Relaxed structures from a DFT study of interstitial O at the coincidence interface of tetragonal MoSi2(110) with Ru(0001)

They can include metastable forms and reference structures, such as a clean host or a free molecule. Learned potentials proposed many of the starting structures, and made any amorphous part.

A slab (Mo42ORu76Si84), relaxed in r2SCAN with the first 40 atoms held:
203
Lattice="11.2827 3.9183 0 2.2264 11.755 0 0 0 32.8" pbc="T T F"
Ru 11.174 4.045 12.641
Ru 4.517 6.763 12.632
Ru 7.718 11.385 12.621
Ru 8.414 4.146 12.697
Ru 5.794 4.339 12.726
Ru 3.049 4.601 12.699
Ru 10.044 6.391 12.733
Ru 10.327 11.201 12.713
Ru 9.198 13.716 12.724
Ru 4.152 2.087 12.823
Ru 1.459 2.294 12.751
Ru 1.868 7.049 12.75
Ru 11.603 8.72 12.773
Ru 8.821 8.961 12.766
Ru 7.291 6.722 12.864
Ru 6.128 9.218 12.923
Ru 3.401 9.275 12.852
Ru 4.854 11.588 12.882
Ru 11.992 13.379 12.906
Si 9.343 4.796 14.847
Si 4.746 4.825 14.857
Si 2.537 6.048 14.893
Si 11.501 6.079 14.883
Si 4.74 10 14.894
Si 9.266 10.03 14.899
Si 9.257 12.56 14.854
Si 2.491 0.957 14.975
Mo 2.497 3.477 15.039
Mo 4.809 7.426 15.013
Si 2.464 8.647 14.961
Si 7.117 8.63 14.982
Mo 2.495 11.251 15.018
Mo 6.958 11.342 15.02
Mo 11.532 11.267 15.026
Si 4.84 2.19 15.078
Mo 7.038 3.479 15.077
Si 7.064 5.976 15.079
Mo 9.29 7.379 15.06
Si 11.446 14.008 15.076
Si 11.501 8.676 15.174
O 8.491 4.172 5.41
Ru 7.091 5.131 6.446
Ru 10.6 14.232 6.442
Ru 1.352 0.727 6.506
Ru 5.563 2.765 6.515
Ru 2.911 3.015 6.507
Ru 10.008 4.907 6.455
Ru 4.471 5.246 6.511
Ru 1.71 5.476 6.506
Ru 11.435 7.11 6.5
Ru 8.726 7.416 6.519
Ru 6 7.529 6.503
Ru 3.245 7.744 6.513
Ru 10.274 9.594 6.51
Ru 7.508 9.795 6.513
Ru 4.786 10.034 6.501
Ru 2.122 10.169 6.518
Ru 11.803 11.904 6.497
Ru 9.083 12.09 6.514
Ru 6.352 12.276 6.512
Ru 4.198 2.097 8.547
Ru 1.478 2.312 8.545
Ru 11.226 3.962 8.52
Ru 5.78 4.369 8.53
Ru 3.004 4.576 8.528
Ru 10.03 6.448 8.52
Ru 7.286 6.654 8.534
Ru 4.568 6.859 8.537
Ru 1.824 7.059 8.541
Ru 11.57 8.706 8.528
Ru 8.836 8.929 8.546
Ru 6.086 9.121 8.543
Ru 3.382 9.324 8.538
Ru 10.393 11.173 8.532
Ru 7.629 11.379 8.541
Ru 4.912 11.59 8.54
Ru 11.917 13.454 8.536
Ru 9.19 13.671 8.525
Ru 8.473 4.16 8.584
Ru 1.378 0.716 10.643
Ru 2.898 2.998 10.636
Ru 9.898 4.87 10.578
Ru 4.453 5.239 10.566
Ru 3.26 7.766 10.643
Ru 11.802 11.875 10.634
Ru 9.089 12.096 10.572
Ru 5.613 2.782 10.673
Ru 7.18 5.115 10.666
Ru 1.712 5.49 10.663
Ru 11.456 7.128 10.668
Ru 8.72 7.34 10.654
Ru 5.99 7.55 10.665
Ru 10.258 9.596 10.677
Ru 7.504 9.789 10.652
Ru 4.788 10.012 10.66
Ru 2.063 10.216 10.686
Ru 6.316 12.282 10.673
Ru 10.645 14.312 10.665
Si 3.641 4.12 17.243
Si 8.167 4.116 17.249
Si 3.655 6.745 17.22
Si 5.894 8.041 17.247
Si 5.879 10.654 17.226
Si 10.404 10.655 17.243
Si 3.61 11.945 17.231
Si 12.649 11.95 17.246
Si 8.12 11.956 17.226
Mo 3.637 1.514 17.259
Si 1.382 2.815 17.253
Si 5.926 2.827 17.281
Mo 1.394 5.432 17.266
Mo 5.893 5.433 17.272
Mo 10.424 5.419 17.274
Si 8.168 6.734 17.267
Si 10.381 8.025 17.301
Mo 3.636 9.338 17.252
Mo 8.138 9.358 17.256
Mo 10.392 13.243 17.264
Si 12.666 14.567 17.259
Si 4.763 2.154 19.518
Mo 2.516 3.468 19.522
Mo 7.035 3.466 19.525
Si 4.78 4.78 19.523
Si 9.301 4.777 19.517
Si 2.505 6.077 19.526
Si 7.013 6.073 19.516
Si 11.533 6.068 19.514
Mo 4.765 7.385 19.522
Mo 9.278 7.387 19.529
Si 2.516 8.696 19.508
Si 7.027 8.703 19.512
Si 11.552 8.7 19.522
Si 4.747 9.99 19.507
Si 9.261 9.995 19.519
Mo 2.496 11.3 19.522
Mo 7.009 11.306 19.518
Mo 11.53 11.3 19.523
Si 4.756 12.613 19.518
Si 9.274 12.612 19.519
Si 11.51 13.904 19.511
Mo 3.649 1.507 21.78
Si 1.395 2.817 21.782
Si 5.913 2.817 21.782
Si 3.636 4.115 21.784
Si 8.155 4.115 21.785
Mo 1.382 5.426 21.781
Mo 5.899 5.425 21.781
Mo 10.416 5.426 21.779
Si 3.645 6.738 21.783
Si 8.159 6.736 21.787
Si 5.883 8.034 21.78
Si 10.401 8.034 21.786
Mo 3.629 9.344 21.778
Mo 8.146 9.344 21.779
Si 5.891 10.655 21.778
Si 10.409 10.655 21.782
Si 3.614 11.951 21.782
Si 8.13 11.951 21.78
Si 12.65 11.952 21.78
Mo 10.394 13.262 21.779
Si 12.657 14.572 21.779
Mo 2.515 3.467 24.027
Mo 7.033 3.466 24.026
Mo 4.764 7.385 24.026
Mo 9.281 7.385 24.027
Mo 2.494 11.303 24.025
Mo 7.011 11.303 24.025
Mo 11.529 11.303 24.026
Si 4.761 2.15 24.065
Si 4.787 4.782 24.066
Si 9.305 4.782 24.066
Si 2.492 6.07 24.066
Si 7.009 6.069 24.067
Si 11.526 6.069 24.066
Si 2.518 8.701 24.063
Si 7.035 8.701 24.065
Si 11.553 8.701 24.066
Si 4.74 9.987 24.063
Si 9.257 9.988 24.064
Si 4.765 12.619 24.064
Si 9.283 12.619 24.064
Si 11.505 13.905 24.064
Mo 3.65 1.507 26.22
Mo 1.381 5.426 26.22
Mo 5.898 5.426 26.221
Mo 10.416 5.426 26.22
Mo 3.629 9.344 26.219
Mo 8.146 9.345 26.22
Mo 10.394 13.262 26.219
Si 1.416 2.829 26.299
Si 5.933 2.829 26.299
Si 3.615 4.104 26.299
Si 8.132 4.103 26.299
Si 3.664 6.748 26.299
Si 8.182 6.748 26.3
Si 5.863 8.022 26.299
Si 10.38 8.022 26.3
Si 5.912 10.666 26.297
Si 10.429 10.666 26.298
Si 3.593 11.94 26.298
Si 8.111 11.941 26.297
Si 12.628 11.941 26.298
Si 12.678 14.584 26.298

A slab (Mo42ORu76Si84), relaxed in r2SCAN with the first 40 atoms held:
203
Lattice="11.2827 3.9183 0 2.2264 11.755 0 0 0 32.8" pbc="T T F"
Ru 11.174 4.045 12.641
Ru 4.517 6.763 12.632
Ru 7.718 11.385 12.621
Ru 8.414 4.146 12.697
Ru 5.794 4.339 12.726
Ru 3.049 4.601 12.699
Ru 10.044 6.391 12.733
Ru 10.327 11.201 12.713
Ru 9.198 13.716 12.724
Ru 4.152 2.087 12.823
Ru 1.459 2.294 12.751
Ru 1.868 7.049 12.75
Ru 11.603 8.72 12.773
Ru 8.821 8.961 12.766
Ru 7.291 6.722 12.864
Ru 6.128 9.218 12.923
Ru 3.401 9.275 12.852
Ru 4.854 11.588 12.882
Ru 11.992 13.379 12.906
Si 9.343 4.796 14.847
Si 4.746 4.825 14.857
Si 2.537 6.048 14.893
Si 11.501 6.079 14.883
Si 4.74 10 14.894
Si 9.266 10.03 14.899
Si 9.257 12.56 14.854
Si 2.491 0.957 14.975
Mo 2.497 3.477 15.039
Mo 4.809 7.426 15.013
Si 2.464 8.647 14.961
Si 7.117 8.63 14.982
Mo 2.495 11.251 15.018
Mo 6.958 11.342 15.02
Mo 11.532 11.267 15.026
Si 4.84 2.19 15.078
Mo 7.038 3.479 15.077
Si 7.064 5.976 15.079
Mo 9.29 7.379 15.06
Si 11.446 14.008 15.076
Si 11.501 8.676 15.174
Ru 1.372 0.729 6.511
Ru 5.635 2.796 6.507
Ru 2.915 2.999 6.504
Ru 9.909 4.867 6.518
Ru 7.189 5.071 6.51
Ru 4.447 5.258 6.514
Ru 1.715 5.476 6.504
Ru 11.454 7.127 6.505
Ru 8.716 7.33 6.509
Ru 5.991 7.541 6.51
Ru 3.256 7.749 6.511
Ru 10.263 9.6 6.506
Ru 7.521 9.809 6.509
Ru 4.792 10.016 6.499
Ru 2.057 10.22 6.51
Ru 11.8 11.878 6.505
Ru 9.079 12.08 6.518
Ru 6.333 12.277 6.51
Ru 10.61 14.334 6.507
Ru 4.211 2.101 8.541
Ru 1.479 2.312 8.54
Ru 11.229 3.955 8.535
Ru 8.477 4.163 8.547
Ru 5.771 4.367 8.541
Ru 3.005 4.572 8.527
Ru 10.03 6.458 8.531
Ru 7.293 6.657 8.547
Ru 4.568 6.859 8.533
Ru 1.827 7.06 8.54
Ru 11.568 8.707 8.527
Ru 8.835 8.914 8.539
Ru 6.091 9.121 8.54
Ru 3.371 9.335 8.532
Ru 10.39 11.171 8.527
Ru 7.628 11.384 8.539
Ru 4.909 11.585 8.537
Ru 11.926 13.449 8.547
Ru 9.183 13.671 8.54
Ru 1.383 0.717 10.646
Ru 2.901 2.999 10.631
Ru 9.895 4.87 10.579
Ru 4.45 5.242 10.569
Ru 8.72 7.341 10.645
Ru 3.259 7.77 10.639
Ru 7.504 9.788 10.649
Ru 11.8 11.869 10.638
Ru 9.089 12.091 10.573
Ru 5.611 2.781 10.662
Ru 7.18 5.116 10.666
Ru 1.713 5.489 10.664
Ru 11.46 7.13 10.671
Ru 5.987 7.553 10.669
Ru 10.257 9.593 10.674
Ru 4.79 10.015 10.657
Ru 2.063 10.216 10.676
Ru 6.318 12.282 10.669
Ru 10.644 14.311 10.664
Si 3.641 4.12 17.243
Si 8.167 4.116 17.249
Si 3.656 6.745 17.222
Si 5.879 10.653 17.226
Si 10.404 10.654 17.244
Si 3.61 11.944 17.231
Si 12.649 11.949 17.247
Si 8.12 11.955 17.227
Mo 3.637 1.514 17.256
Si 1.382 2.815 17.252
Si 5.926 2.827 17.28
Mo 1.395 5.432 17.266
Mo 5.893 5.433 17.271
Mo 10.424 5.418 17.271
Si 8.168 6.734 17.267
Si 5.894 8.04 17.25
Si 10.381 8.026 17.3
Mo 3.636 9.337 17.251
Mo 8.138 9.357 17.257
Mo 10.393 13.243 17.262
Si 12.667 14.566 17.258
Si 4.763 2.154 19.516
Mo 2.517 3.469 19.52
Mo 7.036 3.465 19.523
Si 4.779 4.781 19.521
Si 9.301 4.777 19.515
Si 2.508 6.078 19.532
Si 7.013 6.073 19.517
Si 11.533 6.068 19.511
Mo 4.766 7.385 19.528
Mo 9.279 7.386 19.526
Si 2.516 8.694 19.508
Si 7.027 8.702 19.515
Si 11.554 8.701 19.521
Si 4.748 9.989 19.509
Si 9.258 9.993 19.526
Mo 2.496 11.298 19.52
Mo 7.009 11.306 19.515
Mo 11.53 11.3 19.523
Si 4.758 12.612 19.516
Si 9.275 12.611 19.517
Si 11.511 13.903 19.51
Mo 3.65 1.507 21.775
Si 1.395 2.818 21.777
Si 5.913 2.814 21.781
Si 3.636 4.117 21.782
Si 8.155 4.114 21.779
Mo 1.382 5.427 21.78
Mo 5.901 5.423 21.781
Mo 10.415 5.426 21.773
Si 3.651 6.741 21.812
Si 8.158 6.739 21.787
Si 5.885 8.034 21.795
Si 10.401 8.035 21.777
Mo 3.63 9.344 21.778
Mo 8.145 9.343 21.782
Si 5.894 10.652 21.779
Si 10.409 10.653 21.784
Si 3.614 11.95 21.776
Si 8.129 11.949 21.771
Si 12.652 11.95 21.78
Mo 10.394 13.26 21.775
Si 12.656 14.57 21.778
Mo 2.511 3.471 24.019
Mo 7.035 3.457 24.021
Si 6.997 6.076 24.045
Mo 4.755 7.379 24.048
Mo 9.282 7.393 24.02
Si 4.744 9.971 24.042
Si 9.251 9.984 24.044
Mo 2.492 11.301 24.016
Mo 7.019 11.3 24.02
Mo 11.524 11.3 24.028
Si 4.759 2.155 24.058
Si 4.788 4.779 24.069
Si 9.303 4.773 24.056
Si 2.492 6.072 24.073
Si 11.524 6.069 24.051
Si 2.517 8.701 24.071
Si 11.551 8.699 24.057
Si 4.76 12.622 24.053
Si 9.279 12.615 24.054
Si 11.508 13.896 24.063
Si 7.026 8.694 24.15
Mo 3.647 1.516 26.205
Mo 1.353 5.421 26.219
Mo 5.92 5.427 26.214
Mo 10.414 5.424 26.203
Si 8.184 6.633 26.217
Mo 3.647 9.366 26.212
Si 5.824 10.73 26.218
Mo 10.383 13.231 26.212
Si 1.402 2.827 26.28
Si 5.924 2.829 26.299
Si 3.608 4.118 26.291
Si 8.142 4.059 26.302
Si 10.39 8.009 26.293
Si 10.368 10.625 26.268
Si 12.624 11.938 26.299
Si 3.582 11.961 26.291
Si 8.104 11.953 26.29
Si 12.679 14.572 26.294
Si 3.661 6.75 26.351
Mo 8.094 9.308 26.361
Si 5.745 7.953 26.74
O 6.861 8.598 27.801

A slab (Mo42ORu76Si84), relaxed in r2SCAN with the first 40 atoms held:
203
Lattice="11.2827 3.9183 0 2.2264 11.755 0 0 0 32.8" pbc="T T F"
Ru 11.174 4.045 12.641
Ru 4.517 6.763 12.632
Ru 7.718 11.385 12.621
Ru 8.414 4.146 12.697
Ru 5.794 4.339 12.726
Ru 3.049 4.601 12.699
Ru 10.044 6.391 12.733
Ru 10.327 11.201 12.713
Ru 9.198 13.716 12.724
Ru 4.152 2.087 12.823
Ru 1.459 2.294 12.751
Ru 1.868 7.049 12.75
Ru 11.603 8.72 12.773
Ru 8.821 8.961 12.766
Ru 7.291 6.722 12.864
Ru 6.128 9.218 12.923
Ru 3.401 9.275 12.852
Ru 4.854 11.588 12.882
Ru 11.992 13.379 12.906
Si 9.343 4.796 14.847
Si 4.746 4.825 14.857
Si 2.537 6.048 14.893
Si 11.501 6.079 14.883
Si 4.74 10 14.894
Si 9.266 10.03 14.899
Si 9.257 12.56 14.854
Si 2.491 0.957 14.975
Mo 2.497 3.477 15.039
Mo 4.809 7.426 15.013
Si 2.464 8.647 14.961
Si 7.117 8.63 14.982
Mo 2.495 11.251 15.018
Mo 6.958 11.342 15.02
Mo 11.532 11.267 15.026
Si 4.84 2.19 15.078
Mo 7.038 3.479 15.077
Si 7.064 5.976 15.079
Mo 9.29 7.379 15.06
Si 11.446 14.008 15.076
Si 11.501 8.676 15.174
O 7.408 8.237 5.456
Ru 8.848 7.238 6.4
Ru 5.845 7.458 6.404
Ru 7.542 9.975 6.404
Ru 1.388 0.733 6.514
Ru 5.625 2.808 6.511
Ru 2.915 2.996 6.503
Ru 9.888 4.875 6.53
Ru 7.179 4.992 6.507
Ru 4.475 5.268 6.526
Ru 1.709 5.459 6.507
Ru 11.431 7.144 6.516
Ru 3.282 7.76 6.523
Ru 10.337 9.63 6.499
Ru 4.733 10.061 6.493
Ru 2.063 10.196 6.51
Ru 11.776 11.88 6.505
Ru 9.076 12.05 6.532
Ru 6.325 12.249 6.521
Ru 10.629 14.354 6.507
Ru 4.207 2.098 8.546
Ru 1.481 2.316 8.545
Ru 11.231 3.954 8.537
Ru 5.77 4.357 8.549
Ru 3.009 4.569 8.532
Ru 10.031 6.457 8.541
Ru 7.295 6.662 8.527
Ru 4.561 6.856 8.548
Ru 1.825 7.059 8.541
Ru 11.576 8.709 8.533
Ru 8.833 8.912 8.522
Ru 6.098 9.118 8.523
Ru 3.37 9.335 8.537
Ru 10.394 11.172 8.536
Ru 4.905 11.589 8.543
Ru 9.185 13.674 8.543
Ru 8.479 4.156 8.555
Ru 7.625 11.392 8.552
Ru 11.926 13.447 8.55
Ru 2.903 2.998 10.636
Ru 9.895 4.868 10.587
Ru 4.453 5.237 10.577
Ru 8.718 7.343 10.63
Ru 5.988 7.553 10.65
Ru 3.255 7.774 10.649
Ru 7.508 9.785 10.633
Ru 4.795 10.012 10.649
Ru 11.802 11.868 10.641
Ru 9.092 12.092 10.582
Ru 1.382 0.717 10.652
Ru 5.609 2.779 10.67
Ru 7.18 5.123 10.661
Ru 1.715 5.49 10.67
Ru 11.459 7.134 10.68
Ru 10.251 9.59 10.667
Ru 2.064 10.214 10.678
Ru 6.312 12.281 10.681
Ru 10.646 14.308 10.668
Si 3.641 4.12 17.243
Si 8.166 4.117 17.25
Si 3.655 6.745 17.22
Si 5.894 8.041 17.248
Si 5.879 10.654 17.226
Si 10.404 10.655 17.243
Si 3.61 11.945 17.231
Si 12.649 11.95 17.246
Si 8.12 11.956 17.226
Mo 3.637 1.514 17.259
Si 1.382 2.815 17.252
Si 5.925 2.826 17.281
Mo 1.394 5.432 17.266
Mo 5.893 5.433 17.271
Mo 10.423 5.419 17.274
Si 8.168 6.734 17.266
Si 10.381 8.026 17.3
Mo 3.636 9.337 17.252
Mo 8.137 9.358 17.256
Mo 10.393 13.244 17.264
Si 12.667 14.566 17.259
Si 4.763 2.154 19.518
Mo 2.515 3.468 19.522
Mo 7.035 3.466 19.525
Si 4.779 4.781 19.522
Si 9.3 4.777 19.517
Si 2.505 6.077 19.526
Si 7.013 6.073 19.516
Si 11.532 6.069 19.514
Mo 4.764 7.385 19.522
Mo 9.278 7.388 19.529
Si 2.515 8.696 19.508
Si 7.026 8.703 19.512
Si 11.552 8.7 19.522
Si 4.746 9.991 19.507
Si 9.26 9.996 19.518
Mo 2.495 11.3 19.522
Mo 7.008 11.306 19.518
Mo 11.529 11.301 19.523
Si 4.756 12.613 19.518
Si 9.274 12.613 19.519
Si 11.51 13.904 19.511
Mo 3.648 1.508 21.779
Si 1.394 2.818 21.781
Si 5.912 2.817 21.782
Si 3.635 4.116 21.783
Si 8.153 4.116 21.785
Mo 1.381 5.427 21.781
Mo 5.898 5.425 21.781
Mo 10.415 5.427 21.779
Si 3.644 6.739 21.783
Si 8.158 6.736 21.786
Si 5.882 8.035 21.779
Si 10.4 8.035 21.785
Mo 3.628 9.345 21.777
Mo 8.145 9.345 21.779
Si 5.89 10.655 21.778
Si 10.408 10.655 21.782
Si 3.613 11.951 21.782
Si 8.129 11.952 21.78
Si 12.649 11.953 21.78
Mo 10.393 13.262 21.779
Si 12.656 14.572 21.779
Mo 2.514 3.467 24.026
Mo 7.031 3.467 24.026
Mo 4.763 7.386 24.026
Mo 9.28 7.386 24.027
Mo 2.492 11.304 24.025
Mo 7.01 11.304 24.025
Mo 11.528 11.304 24.025
Si 4.759 2.151 24.064
Si 4.786 4.783 24.065
Si 9.303 4.783 24.065
Si 2.491 6.07 24.065
Si 7.008 6.07 24.066
Si 11.525 6.07 24.065
Si 2.517 8.702 24.063
Si 7.033 8.702 24.064
Si 11.551 8.702 24.066
Si 4.738 9.988 24.063
Si 9.255 9.989 24.064
Si 4.764 12.62 24.064
Si 9.281 12.62 24.063
Si 11.504 13.906 24.064
Mo 3.648 1.508 26.219
Mo 1.379 5.427 26.22
Mo 5.896 5.426 26.22
Mo 10.414 5.426 26.22
Mo 3.627 9.345 26.218
Mo 8.145 9.345 26.219
Mo 10.392 13.263 26.219
Si 1.415 2.83 26.299
Si 5.932 2.83 26.299
Si 3.613 4.104 26.299
Si 8.13 4.104 26.299
Si 3.663 6.749 26.299
Si 8.18 6.749 26.3
Si 5.861 8.023 26.299
Si 10.379 8.023 26.299
Si 5.91 10.666 26.297
Si 10.428 10.667 26.298
Si 3.592 11.941 26.298
Si 8.109 11.941 26.297
Si 12.627 11.942 26.298
Si 12.676 14.585 26.298
